Relaxed structures from a DFT study of SiF4 adsorbed on Si0.5Ge0.5(100)-(2×1), with one Cl on each dimer atom

They can include metastable forms and reference structures, such as a clean host or a free molecule. Learned potentials proposed many of the starting structures, and made any amorphous part.

A slab (Cl8F4Ge28H16Si29), relaxed in r2SCAN+rVV10 with the first 32 atoms held:
85
Lattice="11.0667 0 0 0 11.0667 0 0 0 28" pbc="T T F"
H 3.596 0.844 5.008
H 9.13 0.837 5.006
H 4.705 1.918 5.013
H 10.255 1.961 5.027
H 0.814 3.579 5.035
H 6.37 3.603 5.013
H 1.926 4.693 5.019
H 7.489 4.716 5.039
H 9.122 6.337 5.039
H 3.593 6.367 5
H 4.722 7.495 5.027
H 10.248 7.492 5.04
H 0.82 9.111 5.042
H 6.348 9.117 5.04
H 1.931 10.231 5.012
H 7.464 10.232 5.009
Ge 2.767 0 5.954
Ge 8.3 0 5.954
Si 0 2.767 5.954
Ge 5.533 2.767 5.954
Ge 2.767 5.533 5.954
Si 8.3 5.533 5.954
Si 0 8.3 5.954
Si 5.533 8.3 5.954
Si 1.383 1.383 7.337
Ge 6.917 1.383 7.337
Si 4.15 4.15 7.337
Ge 9.683 4.15 7.337
Si 1.383 6.917 7.337
Si 6.917 6.917 7.337
Ge 4.15 9.683 7.337
Ge 9.683 9.683 7.337
Si 2.724 2.805 8.668
Si 0.047 5.514 8.697
Ge 5.536 5.533 8.717
Ge 2.752 8.281 8.735
Si 8.259 8.301 8.682
Si 5.546 11.048 8.709
Ge 0.001 0.043 8.757
Ge 8.331 2.743 8.779
Ge 4.113 1.383 9.985
Ge 9.66 6.897 9.987
Si 1.365 4.126 10.121
Si 6.936 4.163 10.06
Si 1.399 9.701 10.06
Si 9.714 1.401 10.215
Ge 4.162 6.923 10.208
Ge 6.904 9.665 10.156
Ge 5.536 2.774 11.366
Si 8.28 5.539 11.373
Ge 11.054 8.32 11.366
Si 2.769 11.057 11.374
Si 0.034 2.767 11.565
Ge 2.727 5.493 11.591
Si 5.536 8.307 11.628
Ge 8.336 11.062 11.612
Si 1.434 1.297 12.822
Si 6.967 6.844 12.842
Si 4.102 9.769 12.845
Ge 6.832 1.416 12.925
Ge 4.218 4.099 12.931
Ge 9.652 4.229 12.862
Ge 1.294 6.965 12.922
Si 9.774 9.63 12.893
Si 5.013 0.447 14.127
Ge 3.268 2.183 14.11
Ge 7.76 3.324 14.132
Si 6.037 5.093 14.123
Ge 8.811 7.779 14.078
Ge 2.25 8.88 14.095
Si 0.481 10.609 14.078
Si 10.547 6.035 14.151
Cl 11.034 0.084 15.986
Cl 5.553 5.62 16.039
Cl 5.497 11.01 16.049
Cl 2.714 2.687 16.139
Cl 10.999 5.534 16.079
Cl 8.197 8.322 16.087
Cl 2.781 8.394 16.132
Cl 8.268 2.841 16.176
F 11.04 8.343 18.006
F 9.337 10.143 18.642
Si 9.999 8.798 19.076
F 8.903 7.703 19.252
F 10.732 9.011 20.437

A slab (Cl8F4Ge28H16Si29), relaxed in r2SCAN+rVV10 with the first 32 atoms held:
85
Lattice="11.0667 0 0 0 11.0667 0 0 0 28" pbc="T T F"
H 3.596 0.844 5.008
H 9.13 0.837 5.006
H 4.705 1.918 5.013
H 10.255 1.961 5.027
H 0.814 3.579 5.035
H 6.37 3.603 5.013
H 1.926 4.693 5.019
H 7.489 4.716 5.039
H 9.122 6.337 5.039
H 3.593 6.367 5
H 4.722 7.495 5.027
H 10.248 7.492 5.04
H 0.82 9.111 5.042
H 6.348 9.117 5.04
H 1.931 10.231 5.012
H 7.464 10.232 5.009
Ge 2.767 0 5.954
Ge 8.3 0 5.954
Si 0 2.767 5.954
Ge 5.533 2.767 5.954
Ge 2.767 5.533 5.954
Si 8.3 5.533 5.954
Si 0 8.3 5.954
Si 5.533 8.3 5.954
Si 1.383 1.383 7.337
Ge 6.917 1.383 7.337
Si 4.15 4.15 7.337
Ge 9.683 4.15 7.337
Si 1.383 6.917 7.337
Si 6.917 6.917 7.337
Ge 4.15 9.683 7.337
Ge 9.683 9.683 7.337
Si 2.725 2.805 8.667
Si 0.047 5.513 8.697
Ge 5.536 5.533 8.717
Ge 2.753 8.28 8.735
Si 8.259 8.301 8.682
Si 5.546 11.048 8.71
Ge 0.002 0.043 8.757
Ge 8.331 2.743 8.779
Ge 4.114 1.383 9.986
Ge 9.66 6.897 9.987
Si 1.366 4.126 10.121
Si 6.936 4.162 10.059
Si 1.401 9.701 10.059
Si 9.715 1.401 10.215
Ge 4.162 6.923 10.209
Ge 6.905 9.665 10.156
Ge 5.537 2.774 11.367
Si 8.28 5.538 11.371
Ge 11.056 8.32 11.366
Si 2.769 11.057 11.374
Si 0.034 2.766 11.566
Ge 2.728 5.492 11.591
Si 5.537 8.307 11.627
Ge 8.338 11.061 11.613
Si 1.433 1.295 12.825
Si 6.968 6.844 12.841
Si 4.104 9.769 12.845
Ge 6.833 1.415 12.926
Ge 4.219 4.099 12.932
Ge 9.652 4.229 12.86
Ge 1.295 6.964 12.922
Si 9.776 9.63 12.893
Si 5.014 0.447 14.128
Ge 3.269 2.183 14.11
Ge 7.761 3.324 14.131
Si 6.04 5.093 14.123
Si 10.547 6.034 14.15
Ge 8.811 7.78 14.077
Ge 2.253 8.879 14.095
Si 0.482 10.607 14.083
Cl 11.039 0.079 15.992
Cl 5.562 5.621 16.041
Cl 2.717 2.687 16.139
Cl 11.001 5.521 16.076
Cl 8.195 8.346 16.078
Cl 2.8 8.386 16.126
Cl 5.496 11.012 16.051
Cl 8.271 2.844 16.175
F 0.017 8.352 17.928
F 9.293 6.798 18.883
F 9.005 9.333 19.042
Si 10.033 8.159 19.064
F 10.77 8.157 20.439

A slab (Cl8F4Ge28H16Si29), relaxed in r2SCAN+rVV10 with the first 32 atoms held:
85
Lattice="11.0667 0 0 0 11.0667 0 0 0 28" pbc="T T F"
H 3.596 0.844 5.008
H 9.13 0.837 5.006
H 4.705 1.918 5.013
H 10.255 1.961 5.027
H 0.814 3.579 5.035
H 6.37 3.603 5.013
H 1.926 4.693 5.019
H 7.489 4.716 5.039
H 9.122 6.337 5.039
H 3.593 6.367 5
H 4.722 7.495 5.027
H 10.248 7.492 5.04
H 0.82 9.111 5.042
H 6.348 9.117 5.04
H 1.931 10.231 5.012
H 7.464 10.232 5.009
Ge 2.767 0 5.954
Ge 8.3 0 5.954
Si 0 2.767 5.954
Ge 5.533 2.767 5.954
Ge 2.767 5.533 5.954
Si 8.3 5.533 5.954
Si 0 8.3 5.954
Si 5.533 8.3 5.954
Si 1.383 1.383 7.337
Ge 6.917 1.383 7.337
Si 4.15 4.15 7.337
Ge 9.683 4.15 7.337
Si 1.383 6.917 7.337
Si 6.917 6.917 7.337
Ge 4.15 9.683 7.337
Ge 9.683 9.683 7.337
Si 2.725 2.805 8.668
Si 0.046 5.514 8.697
Ge 5.536 5.533 8.717
Ge 2.753 8.28 8.735
Si 8.258 8.302 8.682
Si 5.546 11.048 8.71
Ge 0 0.044 8.757
Ge 8.33 2.744 8.779
Ge 4.114 1.383 9.986
Ge 9.659 6.898 9.987
Si 1.366 4.126 10.12
Si 6.937 4.164 10.062
Si 1.399 9.7 10.057
Si 9.713 1.4 10.216
Ge 4.163 6.923 10.209
Ge 6.904 9.665 10.157
Ge 5.538 2.773 11.368
Si 8.28 5.542 11.374
Ge 11.053 8.322 11.366
Si 2.768 11.054 11.372
Si 0.033 2.767 11.563
Ge 2.728 5.493 11.589
Si 5.537 8.307 11.631
Ge 8.335 11.061 11.615
Si 1.431 1.294 12.817
Si 6.968 6.846 12.849
Si 4.101 9.77 12.846
Ge 6.832 1.417 12.931
Ge 4.221 4.101 12.931
Ge 9.653 4.23 12.86
Ge 1.294 6.965 12.918
Si 9.772 9.629 12.895
Si 5.011 0.447 14.13
Ge 3.264 2.184 14.101
Ge 7.765 3.326 14.135
Si 6.038 5.095 14.128
Si 10.549 6.036 14.148
Ge 8.813 7.78 14.088
Ge 2.247 8.88 14.093
Si 0.48 10.608 14.079
Cl 11.052 0.065 15.995
Cl 5.543 5.638 16.038
Cl 5.489 10.984 16.047
Cl 2.637 2.72 16.106
Cl 11.012 5.546 16.078
Cl 8.258 8.317 16.109
Cl 2.753 8.396 16.139
Cl 8.316 2.838 16.164
F 5.491 2.807 17.928
F 3.843 1.073 18.832
Si 4.481 2.477 19.07
F 3.366 3.567 19.126
F 5.245 2.463 20.431

A slab (Cl8F4Ge28H16Si29), relaxed in r2SCAN+rVV10 with the first 32 atoms held:
85
Lattice="11.0667 0 0 0 11.0667 0 0 0 28" pbc="T T F"
H 3.596 0.844 5.008
H 9.13 0.837 5.006
H 4.705 1.918 5.013
H 10.255 1.961 5.027
H 0.814 3.579 5.035
H 6.37 3.603 5.013
H 1.926 4.693 5.019
H 7.489 4.716 5.039
H 9.122 6.337 5.039
H 3.593 6.367 5
H 4.722 7.495 5.027
H 10.248 7.492 5.04
H 0.82 9.111 5.042
H 6.348 9.117 5.04
H 1.931 10.231 5.012
H 7.464 10.232 5.009
Ge 2.767 0 5.954
Ge 8.3 0 5.954
Si 0 2.767 5.954
Ge 5.533 2.767 5.954
Ge 2.767 5.533 5.954
Si 8.3 5.533 5.954
Si 0 8.3 5.954
Si 5.533 8.3 5.954
Si 1.383 1.383 7.337
Ge 6.917 1.383 7.337
Si 4.15 4.15 7.337
Ge 9.683 4.15 7.337
Si 1.383 6.917 7.337
Si 6.917 6.917 7.337
Ge 4.15 9.683 7.337
Ge 9.683 9.683 7.337
Si 2.724 2.805 8.668
Si 0.047 5.513 8.697
Ge 5.537 5.533 8.717
Ge 2.753 8.28 8.735
Si 8.258 8.301 8.682
Si 5.546 11.048 8.709
Ge 0.001 0.044 8.757
Ge 8.331 2.743 8.779
Ge 4.113 1.382 9.986
Ge 9.66 6.897 9.986
Si 1.365 4.126 10.121
Si 6.937 4.163 10.061
Si 1.401 9.702 10.058
Si 9.714 1.401 10.215
Ge 4.162 6.922 10.208
Ge 6.904 9.664 10.155
Ge 5.536 2.773 11.366
Si 8.281 5.54 11.374
Ge 11.056 8.321 11.363
Si 2.769 11.056 11.375
Si 0.034 2.767 11.566
Ge 2.728 5.491 11.59
Si 5.536 8.307 11.629
Ge 8.336 11.061 11.611
Si 1.433 1.295 12.824
Si 6.967 6.844 12.844
Si 4.103 9.768 12.847
Ge 6.831 1.415 12.924
Ge 4.219 4.098 12.931
Ge 9.653 4.229 12.865
Ge 1.294 6.964 12.918
Si 9.775 9.629 12.889
Si 5.014 0.445 14.128
Ge 3.269 2.182 14.11
Ge 7.76 3.321 14.133
Si 6.038 5.093 14.123
Ge 8.813 7.781 14.078
Ge 2.248 8.878 14.093
Si 0.48 10.606 14.08
Si 10.548 6.037 14.151
Cl 11.052 0.063 15.996
Cl 5.548 5.64 16.033
Cl 5.491 11.002 16.049
Cl 2.717 2.689 16.139
Cl 11.012 5.547 16.079
Cl 2.759 8.392 16.137
Cl 8.245 8.372 16.086
Cl 8.276 2.82 16.168
F 8.321 5.545 18.124
F 6.568 7.299 18.744
Si 7.924 6.645 19.156
F 9.037 7.735 19.228
F 7.763 5.987 20.562
